Relaxed crystal structures

ZrAsF (P4/nmm), relaxed in r2SCAN+rVV10:
{"group": "P4/nmm", "origin": 2, "cell": {"a": 3.793, "c": 8.192}, "sites": [["Zr", "2c", 0.25, 0.25, 0.2051], ["As", "2c", 0.25, 0.25, 0.8443], ["F", "2c", 0.25, 0.25, 0.4355]]}

ZrAsF (P4/nmm), relaxed in r2SCAN+rVV10:
{"group": "P4/nmm", "origin": 2, "cell": {"a": 3.605, "c": 6.985}, "sites": [["Zr", "2c", 0.25, 0.25, 0.2257], ["As", "2c", 0.25, 0.25, 0.6216], ["F", "2a", 0.75, 0.25, 0]]}

ZrAsF (C2), relaxed in r2SCAN+rVV10:
{"group": "C2", "cell": {"a": 5.31, "b": 29.702, "c": 5.31, "beta": 90.04}, "sites": [["Zr", "2a", 0, 0, 0], ["F", "4c", 0.3062, 0.0371, 0.1287], ["F", "4c", 0.8731, 0.0377, 0.3046], ["F", "4c", 0.3035, 0.9601, 0.8582], ["F", "4c", 0.1419, 0.96, 0.3082], ["Zr", "2a", 0, 0.5974, 0], ["Zr", "2b", 0, 0.0983, 0.5], ["As", "2a", 0, 0.1291, 0], ["As", "2b", 0, 0.6099, 0.5], ["As", "2a", 0, 0.6918, 0], ["As", "2b", 0, 0.1933, 0.5], ["Zr", "2b", 0, 0.7008, 0.5], ["Zr", "2a", 0, 0.7815, 0], ["Zr", "2b", 0, 0.2832, 0.5], ["As", "2a", 0, 0.3033, 0], ["As", "2b", 0, 0.7937, 0.5], ["As", "2a", 0, 0.8734, 0], ["As", "2b", 0, 0.3775, 0.5], ["Zr", "2a", 0, 0.4025, 0], ["Zr", "2b", 0, 0.9029, 0.5]]}

Zr3As4 (P4/nmm), no spin, relaxed in r2SCAN+rVV10:
{"group": "P4/nmm", "origin": 2, "cell": {"a": 3.807, "c": 19.51}, "sites": [["As", "2a", 0.75, 0.25, 0], ["Zr", "2c", 0.25, 0.25, 0.1089], ["As", "2c", 0.25, 0.25, 0.8457], ["As", "2c", 0.25, 0.25, 0.2843], ["Zr", "2c", 0.25, 0.25, 0.7053], ["Zr", "2c", 0.25, 0.25, 0.4311], ["As", "2c", 0.25, 0.25, 0.5689]]}

ZrAsF (P213), relaxed in r2SCAN+rVV10:
{"group": "P2_13", "cell": {"a": 5.978}, "sites": [["Zr", "4a", 0.0531, 0.0531, 0.0531], ["As", "4a", 0.3222, 0.3222, 0.3222], ["F", "4a", 0.6681, 0.6681, 0.6681]]}

ZrAsF (P2), relaxed in r2SCAN+rVV10:
{"group": "P2", "cell": {"a": 5.3, "b": 36.244, "c": 5.31, "beta": 90.22}, "sites": [["Zr", "1a", 0, 0, 0], ["Zr", "1c", 0.5, 0.0657, 0], ["Zr", "1d", 0.5, 0.1311, 0.5], ["Zr", "1b", 0, 0.1969, 0.5], ["F", "2e", 0.3254, 0.023, 0.1892], ["F", "2e", 0.1726, 0.0412, 0.7929], ["F", "2e", 0.6945, 0.1086, 0.1697], ["F", "2e", 0.3093, 0.0871, 0.3289], ["F", "2e", 0.1734, 0.1543, 0.297], ["F", "2e", 0.3271, 0.1729, 0.6919], ["F", "2e", 0.1287, 0.2299, 0.7986], ["F", "2e", 0.6946, 0.2277, 0.6457], ["F", "2e", 0.1205, 0.9663, 0.304], ["F", "2e", 0.6896, 0.9681, 0.1386], ["Zr", "1a", 0, 0.278, 0], ["Zr", "1d", 0.5, 0.276, 0.5], ["As", "1b", 0, 0.3024, 0.5], ["As", "1c", 0.5, 0.2987, 0], ["As", "1a", 0, 0.3547, 0], ["As", "1d", 0.5, 0.3537, 0.5], ["Zr", "1b", 0, 0.3797, 0.5], ["Zr", "1c", 0.5, 0.3787, 0], ["As", "2e", 0.2507, 0.4399, 0.2493], ["As", "2e", 0.2508, 0.4399, 0.7506], ["Zr", "1a", 0, 0.4993, 0], ["Zr", "1d", 0.5, 0.4993, 0.5], ["As", "1b", 0, 0.5247, 0.5], ["As", "1c", 0.5, 0.5248, 0], ["As", "1a", 0, 0.5914, 0], ["As", "1d", 0.5, 0.5917, 0.5], ["Zr", "1b", 0, 0.6012, 0.5], ["Zr", "1c", 0.5, 0.6012, 0], ["Zr", "1a", 0, 0.6685, 0], ["Zr", "1d", 0.5, 0.669, 0.5], ["As", "1b", 0, 0.6776, 0.5], ["As", "1c", 0.5, 0.6776, 0], ["As", "1a", 0, 0.7455, 0], ["As", "1d", 0.5, 0.7464, 0.5], ["Zr", "1b", 0, 0.7568, 0.5], ["Zr", "1c", 0.5, 0.7568, 0], ["Zr", "1a", 0, 0.8207, 0], ["Zr", "1d", 0.5, 0.8219, 0.5], ["As", "1b", 0, 0.8339, 0.5], ["As", "1c", 0.5, 0.8342, 0], ["As", "1a", 0, 0.8959, 0], ["As", "1d", 0.5, 0.8997, 0.5], ["Zr", "1b", 0, 0.9181, 0.5], ["Zr", "1c", 0.5, 0.9206, 0]]}

ZrAsF (P-3m1), relaxed in r2SCAN+rVV10:
{"group": "P-3m1", "cell": {"a": 3.78, "c": 16.42}, "sites": [["As", "2d", "2/3", "1/3", 0.0363], ["F", "2d", "1/3", "2/3", 0.1674], ["Zr", "2d", "2/3", "1/3", 0.2159], ["As", "2c", 0, 0, 0.3083], ["Zr", "2d", "1/3", "2/3", 0.397], ["F", "2d", "2/3", "1/3", 0.4642]]}

Zr2AsF2 (P-3m1), relaxed in r2SCAN+rVV10:
{"group": "P-3m1", "cell": {"a": 3.917, "c": 5.992}, "sites": [["As", "1a", 0, 0, 0], ["Zr", "2d", "1/3", "2/3", 0.2204], ["F", "2d", "2/3", "1/3", 0.4103]]}

ZrAsF (P2), relaxed in r2SCAN+rVV10:
{"group": "P2", "cell": {"a": 5.3, "b": 43.37, "c": 5.298, "beta": 90.45}, "sites": [["Zr", "1a", 0, 0, 0], ["Zr", "1c", 0.5, 0.0549, 0], ["F", "2e", 0.1242, 0.9722, 0.3055], ["F", "2e", 0.6887, 0.973, 0.1361], ["F", "2e", 0.3224, 0.0215, 0.205], ["F", "2e", 0.1772, 0.0318, 0.7878], ["F", "2e", 0.3698, 0.082, 0.6993], ["F", "2e", 0.8088, 0.08, 0.8566], ["Zr", "1a", 0, 0.1204, 0], ["Zr", "1d", 0.5, 0.1226, 0.5], ["As", "1b", 0, 0.1398, 0.5], ["As", "1c", 0.5, 0.1423, 0], ["As", "1a", 0, 0.1845, 0], ["As", "1d", 0.5, 0.1879, 0.5], ["Zr", "1b", 0, 0.2059, 0.5], ["Zr", "1c", 0.5, 0.206, 0], ["Zr", "1a", 0, 0.2728, 0], ["Zr", "1b", 0, 0.328, 0.5], ["F", "2e", 0.3011, 0.2458, 0.1321], ["F", "2e", 0.1413, 0.2462, 0.6929], ["F", "2e", 0.2085, 0.2955, 0.3239], ["F", "2e", 0.7918, 0.3054, 0.1769], ["F", "2e", 0.7008, 0.3555, 0.3659], ["F", "2e", 0.8547, 0.3544, 0.8067], ["Zr", "1a", 0, 0.3943, 0], ["Zr", "1d", 0.5, 0.3953, 0.5], ["As", "1b", 0, 0.4166, 0.5], ["As", "1c", 0.5, 0.4139, 0], ["As", "1a", 0, 0.4591, 0], ["As", "1d", 0.5, 0.4595, 0.5], ["Zr", "1b", 0, 0.4811, 0.5], ["Zr", "1c", 0.5, 0.4803, 0], ["As", "2e", 0.2506, 0.5314, 0.2495], ["As", "2e", 0.2506, 0.5315, 0.7506], ["Zr", "1a", 0, 0.5813, 0], ["Zr", "1d", 0.5, 0.5813, 0.5], ["As", "1b", 0, 0.6025, 0.5], ["As", "1c", 0.5, 0.6025, 0], ["As", "1a", 0, 0.6577, 0], ["As", "1d", 0.5, 0.6579, 0.5], ["Zr", "1b", 0, 0.6666, 0.5], ["Zr", "1c", 0.5, 0.6666, 0], ["Zr", "1a", 0, 0.722, 0], ["Zr", "1d", 0.5, 0.7222, 0.5], ["As", "1b", 0, 0.7303, 0.5], ["As", "1c", 0.5, 0.7302, 0], ["As", "1a", 0, 0.787, 0], ["As", "1d", 0.5, 0.7876, 0.5], ["Zr", "1b", 0, 0.7965, 0.5], ["Zr", "1c", 0.5, 0.7965, 0], ["Zr", "1a", 0, 0.8501, 0], ["Zr", "1d", 0.5, 0.851, 0.5], ["As", "1b", 0, 0.861, 0.5], ["As", "1c", 0.5, 0.8611, 0], ["As", "1a", 0, 0.913, 0], ["As", "1d", 0.5, 0.9159, 0.5], ["Zr", "1b", 0, 0.932, 0.5], ["Zr", "1c", 0.5, 0.9333, 0]]}

ZrAsF (Pnma), relaxed in r2SCAN+rVV10:
{"group": "Pnma", "cell": {"a": 6.288, "b": 3.609, "c": 8.536}, "sites": [["Zr", "4c", 0.2797, 0.25, 0.1169], ["F", "4c", 0.1162, 0.25, 0.4722], ["As", "4c", 0.0459, 0.25, 0.8328]]}

ZrAsF (Pc), relaxed in r2SCAN+rVV10:
{"group": "Pc", "cell": {"a": 31.673, "b": 5.424, "c": 5.369, "beta": 90.17}, "sites": [["Zr", "2a", 0, 0.2096, 0], ["Zr", "2a", 0.1293, 0.255, 0.9745], ["Zr", "2a", 0.2157, 0.2469, 0.4768], ["Zr", "2a", 0.2992, 0.2516, 0.9782], ["Zr", "2a", 0.3843, 0.2496, 0.4797], ["Zr", "2a", 0.4983, 0.2496, 0.9818], ["Zr", "2a", 0.6338, 0.2543, 0.4839], ["Zr", "2a", 0.7422, 0.2603, 0.9922], ["Zr", "2a", 0.8688, 0.2889, 0.0016], ["As", "2a", 0.1274, 0.2435, 0.4748], ["As", "2a", 0.2138, 0.2522, 0.9767], ["As", "2a", 0.3003, 0.2489, 0.4782], ["As", "2a", 0.3898, 0.2501, 0.9798], ["As", "2a", 0.4705, 0.2502, 0.4813], ["As", "2a", 0.5654, 0, 0.2329], ["As", "2a", 0.5653, 0.5, 0.2329], ["As", "2a", 0.6585, 0.2432, 0.9844], ["As", "2a", 0.7334, 0.2519, 0.491], ["F", "2a", 0.0335, 0.0718, 0.3211], ["F", "2a", 0.0621, 0.3292, 0.968], ["F", "2a", 0.8079, 0.1489, 0.9742], ["F", "2a", 0.8338, 0.4356, 0.3174], ["F", "2a", 0.8757, 0.0355, 0.2907], ["F", "2a", 0.8945, 0.3886, 0.6522], ["F", "2a", 0.9345, 0.2548, 0.0364], ["F", "2a", 0.9731, 0.1086, 0.6518], ["F", "2a", 0.9947, 0.471, 0.2836]]}

ZrAsF (P1), relaxed in r2SCAN+rVV10:
{"group": "P1", "cell": {"a": 46.571, "b": 5.432, "c": 5.37, "alpha": 90, "beta": 89.89, "gamma": 89.96}, "sites": [["Zr", "1a", 0, 0.21, 0], ["Zr", "1a", 0.0001, 0.7978, 0.5], ["F", "1a", 0.02, 0.102, 0.3381], ["F", "1a", 0.02, 0.9057, 0.8383], ["F", "1a", 0.9795, 0.0972, 0.6656], ["F", "1a", 0.9794, 0.9108, 0.1658], ["F", "1a", 0.9998, 0.5059, 0.2475], ["F", "1a", 0.9998, 0.502, 0.7475], ["F", "1a", 0.0436, 0.2776, 0.9534], ["F", "1a", 0.0437, 0.7302, 0.4538], ["F", "1a", 0.9559, 0.2819, 0.0444], ["F", "1a", 0.9559, 0.7265, 0.5444], ["Zr", "1a", 0.089, 0.2941, 0.9852], ["Zr", "1a", 0.0891, 0.7134, 0.4852], ["F", "1a", 0.072, 0.3889, 0.3366], ["F", "1a", 0.072, 0.6188, 0.8363], ["F", "1a", 0.0839, 0.0378, 0.6982], ["F", "1a", 0.0838, 0.9693, 0.1985], ["F", "1a", 0.1122, 0.4311, 0.6658], ["F", "1a", 0.1122, 0.5761, 0.1654], ["F", "1a", 0.1305, 0.1681, 0.022], ["F", "1a", 0.1308, 0.838, 0.5213], ["Zr", "1a", 0.911, 0.2938, 0.0147], ["Zr", "1a", 0.911, 0.7151, 0.5147], ["F", "1a", 0.9274, 0.3868, 0.6612], ["F", "1a", 0.9274, 0.6219, 0.1611], ["F", "1a", 0.9164, 0.0428, 0.3043], ["F", "1a", 0.9164, 0.9661, 0.8043], ["F", "1a", 0.8868, 0.44, 0.3305], ["F", "1a", 0.8868, 0.5692, 0.8304], ["F", "1a", 0.8698, 0.1503, 0.9872], ["F", "1a", 0.8698, 0.8591, 0.4871], ["Zr", "1a", 0.1766, 0.2584, 0.0147], ["Zr", "1a", 0.1771, 0.7639, 0.5146], ["As", "1a", 0.1753, 0.2658, 0.5143], ["As", "1a", 0.1753, 0.7541, 0.0143], ["Zr", "1a", 0.236, 0.2601, 0.5129], ["Zr", "1a", 0.2359, 0.7561, 0.0128], ["As", "1a", 0.235, 0.2556, 0.013], ["As", "1a", 0.2343, 0.7595, 0.5129], ["Zr", "1a", 0.292, 0.7597, 0.5119], ["As", "1a", 0.2926, 0.2582, 0.5119], ["As", "1a", 0.2925, 0.7567, 0.012], ["Zr", "1a", 0.3491, 0.2575, 0.5109], ["Zr", "1a", 0.3482, 0.7569, 0.0109], ["As", "1a", 0.3509, 0.2571, 0.0109], ["As", "1a", 0.3517, 0.7574, 0.5109], ["Zr", "1a", 0.4113, 0.2572, 0.0099], ["Zr", "1a", 0.4123, 0.7571, 0.5099], ["As", "1a", 0.4095, 0.257, 0.51], ["As", "1a", 0.4086, 0.7572, 0.01], ["Zr", "1a", 0.4679, 0.7568, 0.009], ["As", "1a", 0.4679, 0.2567, 0.009], ["As", "1a", 0.4681, 0.7567, 0.509], ["Zr", "1a", 0.5251, 0.2564, 0.0081], ["Zr", "1a", 0.5254, 0.7564, 0.5081], ["As", "1a", 0.5224, 0.2564, 0.5082], ["As", "1a", 0.5251, 0.7564, 0.0081], ["Zr", "1a", 0.5813, 0.2561, 0.5072], ["Zr", "1a", 0.582, 0.7561, 1.0072], ["As", "1a", 0.5866, 0.2561, 1.0071], ["As", "1a", 0.5869, 0.756, 0.5071], ["As", "1a", 0.6406, 0.256, 0.5066], ["As", "1a", 0.6409, 0.7557, 1.0066], ["Zr", "1a", 0.6593, 0.2552, 1.0064], ["Zr", "1a", 0.6593, 0.7563, 0.5064], ["As", "1a", 0.7051, 0.0058, 0.2559], ["As", "1a", 0.7051, 0.5052, 0.2559], ["As", "1a", 0.7051, 0.0057, 0.755], ["As", "1a", 0.7051, 0.5053, 0.7551], ["Zr", "1a", 0.7516, 0.2595, 0.5045], ["Zr", "1a", 0.7516, 0.7511, 1.0045], ["As", "1a", 0.7685, 0.2483, 1.0044], ["As", "1a", 0.7685, 0.762, 0.5044], ["As", "1a", 0.819, 0.2568, 0.511], ["As", "1a", 0.819, 0.7531, 1.011], ["Zr", "1a", 0.8253, 0.2655, 1.0125], ["Zr", "1a", 0.8253, 0.7444, 0.5125]]}

ZrAsF (P21/c), relaxed in r2SCAN+rVV10:
{"group": "P2_1/c", "cell": {"a": 28.025, "b": 5.437, "c": 5.364, "beta": 92}, "sites": [["Zr", "4e", 0.0465, -0.006, 0.2584], ["Zr", "4e", 0.1456, 0.0046, 0.777], ["Zr", "4e", 0.2923, 0.5386, 0.2823], ["Zr", "4e", 0.4249, 0.5047, 0.7359], ["As", "4e", 0.0498, 0.4959, 0.259], ["As", "4e", 0.1466, 0.5064, 0.777], ["As", "4e", 0.3917, 0.0161, 0.7295], ["As", "4e", 0.4999, 0.2499, 0.5001], ["F", "4e", 0.2201, 0.0778, 0.7944], ["F", "4e", 0.2554, 0.6856, 0.9635], ["F", "4e", 0.2944, 0.2236, 0.4983], ["F", "4e", 0.3236, 0.6279, 0.6498]]}

Zr4As4F7 (C2/m), no spin, relaxed in r2SCAN+rVV10:
{"group": "C2/m", "cell": {"a": 5.348, "b": 5.761, "c": 15.32, "beta": 93.7}, "sites": [["Zr", "4i", 0.0131, 0, 0.6387], ["Zr", "4i", 0.2725, 0, 0.1377], ["As", "4g", 0, 0.2501, 0], ["As", "4i", 0.2174, 0, 0.8065], ["F", "2c", 0, 0, 0.5], ["F", "4i", 0.2913, 0, 0.2841], ["F", "8j", 0.1816, 0.2902, 0.3938]]}
